Relaxed crystal structures

LaBi2ScO6 (P4/mmm), relaxed in r2SCAN+rVV10:
{"group": "P4/mmm", "cell": {"a": 4.054, "c": 9.191}, "sites": [["La", "1a", 0, 0, 0], ["Bi", "2h", 0.5, 0.5, 0.2753], ["Sc", "1b", 0, 0, 0.5], ["O", "2e", 0, 0.5, 0.5], ["O", "4i", 0, 0.5, 0.1622]]}

LaBi2ScO6 (P21), relaxed in r2SCAN+rVV10:
{"group": "P2_1", "cell": {"a": 5.819, "b": 6.084, "c": 8.254, "beta": 88.43}, "sites": [["La", "2a", 0.7416, 0.055, 0.0002], ["Bi", "2a", 0.7726, 0.9656, 0.505], ["Sc", "2a", 0.2697, -0.0013, 0.7528], ["Bi", "2a", 0.7393, 0.501, 0.7425], ["O", "2a", 0.858, 0.4557, 0.0011], ["O", "2a", 0.5717, 0.567, 0.4726], ["O", "2a", 0.4514, 0.2856, 0.8266], ["O", "2a", 0.1348, 0.6865, 0.6924], ["O", "2a", 0.4476, 0.3012, 0.176], ["O", "2a", 0.056, 0.6407, 0.2951]]}

LaBi2ScO6 (P21), relaxed in r2SCAN+rVV10:
{"group": "P2_1", "cell": {"a": 5.834, "b": 7.829, "c": 6.945, "beta": 111.22}, "sites": [["Sc", "2a", -0.0022, 0.99, 0.002], ["La", "2a", 0.5271, 0.2327, 0.0925], ["O", "2a", 0.8553, 0.2398, 0.95], ["O", "2a", 0.2596, 0.0334, 0.8571], ["O", "2a", 0.2506, 0.4476, 0.848], ["Bi", "2a", 0.0281, 0.0369, 0.5338], ["Bi", "2a", 0.5287, 0.3098, 0.6192], ["O", "2a", 0.2296, 0.7865, 0.5442], ["O", "2a", 0.2378, 0.4387, 0.3381], ["O", "2a", 0.3056, 0.0496, 0.2755]]}

LaBi2ScO6 (P1), relaxed in r2SCAN+rVV10:
{"group": "P1", "cell": {"a": 5.755, "b": 8.075, "c": 25.308, "alpha": 89.19, "beta": 89.7, "gamma": 89.92}, "sites": [["Sc", "1a", 0, 0.995, 0], ["Sc", "1a", -0.0044, 0.4912, 0.0019], ["La", "1a", 0.4745, 0.2426, 0.0195], ["La", "1a", 0.4954, 0.7386, 0.9881], ["O", "1a", 0.8872, 0.2425, 0.9965], ["O", "1a", 0.0917, 0.7418, 0.0115], ["O", "1a", 0.3307, 0.0291, 0.9686], ["O", "1a", 0.3072, 0.4637, 0.955], ["O", "1a", 0.6983, 0.5418, 0.0489], ["O", "1a", 0.6971, 0.9382, 0.0462], ["Sc", "1a", 0.4878, -0.0176, 0.1158], ["Sc", "1a", 0.4902, 0.492, 0.1169], ["La", "1a", -0.0051, 0.237, 0.1258], ["La", "1a", 0.9775, 0.7408, 0.1055], ["O", "1a", 0.5827, 0.2365, 0.1118], ["O", "1a", 0.3897, 0.7372, 0.1236], ["O", "1a", 0.1879, 0.0423, 0.0711], ["O", "1a", 0.2002, 0.4344, 0.0693], ["O", "1a", 0.7818, 0.5384, 0.1629], ["O", "1a", 0.7813, 0.9358, 0.1619], ["Sc", "1a", -0.016, -0.0155, 0.23], ["Sc", "1a", -0.0115, 0.4821, 0.2294], ["La", "1a", 0.4775, 0.2275, 0.2372], ["La", "1a", 0.4936, 0.7349, 0.221], ["O", "1a", 0.8909, 0.234, 0.222], ["O", "1a", 0.0824, 0.7339, 0.2366], ["O", "1a", 0.2797, 0.0325, 0.1833], ["O", "1a", 0.2814, 0.4343, 0.1832], ["O", "1a", 0.6995, 0.5378, 0.2769], ["O", "1a", 0.6767, 0.9362, 0.2732], ["Sc", "1a", 0.4868, -0.0175, 0.344], ["Sc", "1a", 0.4906, 0.473, 0.3412], ["La", "1a", -0.0164, 0.2255, 0.3554], ["La", "1a", 0.9783, 0.7249, 0.3313], ["O", "1a", 0.5844, 0.23, 0.3319], ["O", "1a", 0.3908, 0.7324, 0.347], ["O", "1a", 0.1865, 0.0345, 0.2985], ["O", "1a", 0.1924, 0.4282, 0.2978], ["O", "1a", 0.7982, 0.5273, 0.3921], ["O", "1a", 0.8064, 0.9436, 0.3775], ["Bi", "1a", -0.031, 0.454, 0.4764], ["Bi", "1a", 0.9146, 0.9518, 0.4654], ["Bi", "1a", 0.426, 0.1935, 0.4856], ["Bi", "1a", 0.4738, 0.6777, 0.4409], ["O", "1a", 0.1398, 0.7004, 0.4814], ["O", "1a", 0.7786, 0.2015, 0.45], ["O", "1a", 0.6383, 0.5365, 0.5046], ["O", "1a", 0.2648, 0.0537, 0.4201], ["O", "1a", 0.5886, 0.9823, 0.5276], ["O", "1a", 0.3197, 0.4537, 0.413], ["Bi", "1a", 0.7378, 0.0567, 0.6077], ["Bi", "1a", 0.6806, 0.5488, 0.5985], ["Bi", "1a", 0.1812, 0.3131, 0.6343], ["Bi", "1a", 0.2483, 0.8217, 0.5722], ["O", "1a", 0.9155, 0.8082, 0.6116], ["O", "1a", 0.5117, 0.305, 0.5927], ["O", "1a", 0.4143, 0.9601, 0.6357], ["O", "1a", 0.01, 0.4549, 0.5711], ["O", "1a", 0.3271, 0.5307, 0.6692], ["O", "1a", 0.1183, 0.0437, 0.536], ["Bi", "1a", 0.4947, 0.4568, 0.7473], ["Bi", "1a", 0.4441, 0.9525, 0.7327], ["Bi", "1a", 0.9337, 0.1838, 0.769], ["Bi", "1a", 0.0029, 0.6887, 0.709], ["O", "1a", 0.6714, 0.7022, 0.7535], ["O", "1a", 0.2715, 0.2003, 0.7293], ["O", "1a", 0.1687, 0.5551, 0.774], ["O", "1a", 0.7694, 0.0484, 0.7044], ["O", "1a", 0.0747, 0.9625, 0.8038], ["O", "1a", 0.8491, 0.4729, 0.6762], ["Bi", "1a", 0.2578, 0.0428, 0.8816], ["Bi", "1a", 0.2042, 0.5491, 0.8726], ["Bi", "1a", 0.7096, 0.3159, 0.9032], ["Bi", "1a", 0.7673, 0.8123, 0.8471], ["O", "1a", 0.428, 0.7963, 0.8902], ["O", "1a", 0.0214, 0.3037, 0.861], ["O", "1a", 0.918, 0.9582, 0.9145], ["O", "1a", 0.5192, 0.448, 0.8425], ["O", "1a", 0.8043, 0.5464, 0.9342], ["O", "1a", 0.6038, 0.0247, 0.8109]]}

LaBi2ScO6 (I4mm), relaxed in r2SCAN+rVV10:
{"group": "I4mm", "cell": {"a": 10.753, "c": 10.678}, "sites": [["La", "8d", 0.2525, 0, 0], ["Bi", "2a", 0, 0, 0.2443], ["Bi", "2a", 0, 0, 0.7514], ["Bi", "4b", 0, 0.5, 0.2488], ["Bi", "8d", 0.2522, 0, 0.5139], ["Sc", "8c", 0.2462, 0.2462, 0.259], ["O", "8c", 0.1257, 0.1257, 0.1519], ["O", "8c", 0.1268, 0.1268, 0.842], ["O", "16e", 0.1226, 0.3561, 0.637], ["O", "16e", 0.1273, 0.3324, 0.3857]]}

LaBi2ScO6 (P21), relaxed in r2SCAN+rVV10:
{"group": "P2_1", "cell": {"a": 5.724, "b": 8.13, "c": 25.371, "beta": 90.32}, "sites": [["Sc", "2a", -0.0014, 0.9894, 0.0002], ["La", "2a", 0.4935, 0.2376, 0.0071], ["O", "2a", 0.9052, 0.2397, 0.9934], ["O", "2a", 0.2854, 0.042, 0.9527], ["O", "2a", 0.2958, 0.4363, 0.9532], ["Sc", "2a", 0.4956, 0.981, 0.8863], ["Sc", "2a", 0.4955, 0.494, 0.8878], ["La", "2a", 0.009, 0.2391, 0.8966], ["La", "2a", 0.9843, 0.7443, 0.8779], ["O", "2a", 0.5979, 0.2384, 0.8809], ["O", "2a", 0.3955, 0.7369, 0.8989], ["O", "2a", 0.1982, 0.045, 0.8386], ["O", "2a", 0.2109, 0.4285, 0.8406], ["O", "2a", 0.7971, 0.5381, 0.9319], ["O", "2a", 0.7867, 0.9383, 0.9344], ["Bi", "2a", 0.0102, 0.986, 0.7616], ["Sc", "2a", 0.0329, 0.4921, 0.7702], ["La", "2a", 0.4914, 0.2437, 0.7882], ["Bi", "2a", 0.5258, 0.7101, 0.7591], ["O", "2a", 0.9037, 0.255, 0.7661], ["O", "2a", 0.166, 0.7273, 0.7876], ["O", "2a", 0.3557, 0.0483, 0.7288], ["O", "2a", 0.3536, 0.4681, 0.729], ["O", "2a", 0.7057, 0.551, 0.8166], ["O", "2a", 0.6948, 0.9158, 0.823], ["Bi", "2a", 0.2998, 0.0665, 0.6398], ["Bi", "2a", 0.237, 0.5717, 0.6302], ["Bi", "2a", 0.7472, 0.3337, 0.6673], ["Bi", "2a", 0.7976, 0.8349, 0.6029], ["O", "2a", 0.4546, 0.8218, 0.6387], ["O", "2a", 0.0511, 0.3281, 0.6205], ["O", "2a", 0.9541, 0.995, 0.6622], ["O", "2a", 0.5574, 0.4671, 0.6075], ["O", "2a", 0.8552, 0.5549, 0.7021], ["O", "2a", 0.6513, 0.0499, 0.5652], ["Bi", "2a", 0.5315, 0.4794, 0.5087], ["Bi", "2a", 0.9658, 0.2085, 0.5288], ["O", "2a", 0.693, 0.7291, 0.5128], ["O", "2a", 0.204, 0.5802, 0.5406], ["O", "2a", 0.1255, 0.9923, 0.5581]]}

LaBi2ScO6 (Pc), relaxed in r2SCAN+rVV10:
{"group": "Pn", "cell": {"a": 5.68, "b": 6.279, "c": 8.302, "beta": 89.14}, "sites": [["La", "2a", 0.985, 0.8267, 0.25], ["Bi", "2a", 0.0184, 0.7399, 0.7623], ["Sc", "2a", 0.5056, 0.7381, 0.0089], ["Bi", "2a", 1.0033, 0.2911, 0.9975], ["O", "2a", 0.1545, 0.1748, 0.2771], ["O", "2a", 0.8809, 0.2966, 0.7461], ["O", "2a", 0.6596, 0.0301, 0.0868], ["O", "2a", 0.3445, 0.446, 0.9371], ["O", "2a", 0.7049, 0.0707, 0.4404], ["O", "2a", 0.3357, 0.3972, 0.5434]]}

LaBi2ScO6 (P21), relaxed in r2SCAN+rVV10:
{"group": "P2_1", "cell": {"a": 5.787, "b": 7.998, "c": 19.086, "beta": 89.06}, "sites": [["Sc", "2a", -0.0022, 0.9886, -0.0011], ["La", "2a", 0.5091, 0.2417, 0.016], ["O", "2a", 0.0981, 0.2382, 0.993], ["O", "2a", 0.7018, 0.0432, 0.9401], ["O", "2a", 0.7145, 0.4347, 0.938], ["Sc", "2a", 0.5176, 0.9925, 0.8453], ["Sc", "2a", 0.5118, 0.487, 0.8474], ["La", "2a", 0.9922, 0.2412, 0.8706], ["La", "2a", 0.0118, 0.7344, 0.8307], ["O", "2a", 0.4026, 0.2388, 0.8384], ["O", "2a", 0.607, 0.7388, 0.8604], ["O", "2a", 0.848, 0.0248, 0.8037], ["O", "2a", 0.8257, 0.4576, 0.7859], ["O", "2a", 0.2124, 0.5383, 0.9103], ["O", "2a", 0.2124, 0.9381, 0.9068], ["Bi", "2a", 0.7818, 0.0348, 0.6879], ["Bi", "2a", 0.7319, 0.5394, 0.6761], ["Bi", "2a", 0.2343, 0.3058, 0.7166], ["Bi", "2a", 0.2927, 0.8011, 0.6439], ["O", "2a", 0.9542, 0.7874, 0.7007], ["O", "2a", 0.5477, 0.2929, 0.6618], ["O", "2a", 0.4413, 0.9503, 0.7318], ["O", "2a", 0.045, 0.4353, 0.6356], ["O", "2a", 0.324, 0.5409, 0.758], ["O", "2a", 0.1321, 0.0136, 0.5953], ["Bi", "2a", 0.0228, 0.4353, 0.5087], ["Bi", "2a", 0.4656, 0.1708, 0.5381], ["O", "2a", 0.2017, 0.6821, 0.5175], ["O", "2a", 0.6997, 0.533, 0.5457], ["O", "2a", 0.6035, 0.9488, 0.5853]]}

LaBi2ScO6 (P-1), relaxed in r2SCAN+rVV10:
{"group": "P-1", "cell": {"a": 6.77, "b": 7.938, "c": 11.706, "alpha": 90.17, "beta": 91.84, "gamma": 90.18}, "sites": [["La", "2i", 0.2423, 0.3756, 0.4804], ["La", "2i", 0.2481, 0.8742, 0.4847], ["Bi", "2i", 0.2102, 0.3723, 0.9697], ["Bi", "2i", 0.2178, 0.8803, 0.9424], ["Bi", "2i", 0.3827, 0.1209, 0.2237], ["Bi", "2i", 0.3933, 0.6263, 0.2342], ["Sc", "2i", 0.0993, 0.1285, 0.7468], ["Sc", "2i", 0.1053, 0.6227, 0.7476], ["O", "2i", 0.0483, 0.8759, 0.7865], ["O", "2i", 0.0639, 0.1363, 0.9401], ["O", "2i", 0.0654, 0.6141, 0.9364], ["O", "2i", 0.1137, 0.1227, 0.5746], ["O", "2i", 0.1187, 0.6272, 0.5749], ["O", "2i", 0.1846, 0.3749, 0.7845], ["O", "2i", 0.1985, 0.4208, 0.2745], ["O", "2i", 0.2026, 0.8315, 0.2777], ["O", "2i", 0.3932, 0.0635, 0.8133], ["O", "2i", 0.3937, 0.6914, 0.8124], ["O", "2i", 0.4298, 0.1235, 0.4015], ["O", "2i", 0.4589, 0.6257, 0.4077]]}
